Relaxed crystal structures

Sc3PbB (Pm-3m), relaxed in r2SCAN:
{"group": "Pm-3m", "cell": {"a": 4.671}, "sites": [["Sc", "3c", 0, 0.5, 0.5], ["Pb", "1a", 0, 0, 0], ["B", "1b", 0.5, 0.5, 0.5]]}

Ca3BiO (Pm-3m), relaxed in r2SCAN:
{"group": "Pm-3m", "cell": {"a": 4.848}, "sites": [["Ca", "3c", 0, 0.5, 0.5], ["Bi", "1a", 0, 0, 0], ["O", "1b", 0.5, 0.5, 0.5]]}

ThIr3B (Pm-3m), relaxed in r2SCAN:
{"group": "Pm-3m", "cell": {"a": 4.293}, "sites": [["Ir", "3c", 0, 0.5, 0.5], ["Th", "1a", 0, 0, 0], ["B", "1b", 0.5, 0.5, 0.5]]}

CeRh3B (Pm-3m), relaxed in PBEsol:
{"group": "Pm-3m", "cell": {"a": 4.178}, "sites": [["Rh", "3c", 0, 0.5, 0.5], ["Ce", "1a", 0, 0, 0], ["B", "1b", 0.5, 0.5, 0.5]]}

CaPd3Be (Pm-3m), relaxed in r2SCAN:
{"group": "Pm-3m", "cell": {"a": 4.321}, "sites": [["Pd", "3c", 0, 0.5, 0.5], ["Ca", "1a", 0, 0, 0], ["Be", "1b", 0.5, 0.5, 0.5]]}

PaRh3Be (Pm-3m), relaxed in r2SCAN:
{"group": "Pm-3m", "cell": {"a": 4.222}, "sites": [["Rh", "3c", 0, 0.5, 0.5], ["Pa", "1a", 0, 0, 0], ["Be", "1b", 0.5, 0.5, 0.5]]}

ThCo3B (R-3m), relaxed in r2SCAN:
{"group": "R-3m", "cell": {"a": 5.831, "c": 6.672}, "sites": [["Th", "3a", 0, 0, 0], ["Co", "9e", 0.5, 0, 0], ["B", "3b", 0, 0, 0.5]]}

ThRh3B (P-6m2), relaxed in r2SCAN:
{"group": "P-6m2", "cell": {"a": 5.323, "c": 3.166}, "sites": [["Th", "1a", 0, 0, 0], ["Rh", "3k", 0.5018, 0.4982, 0.5], ["B", "1c", "1/3", "2/3", 0]]}

ThRh3B (P63/mmc), relaxed in r2SCAN:
{"group": "P6_3/mmc", "cell": {"a": 5.882, "c": 5.185}, "sites": [["Th", "2d", "1/3", "2/3", 0.75], ["Rh", "6h", 0.1643, 0.3286, 0.25], ["B", "2a", 0, 0, 0]]}
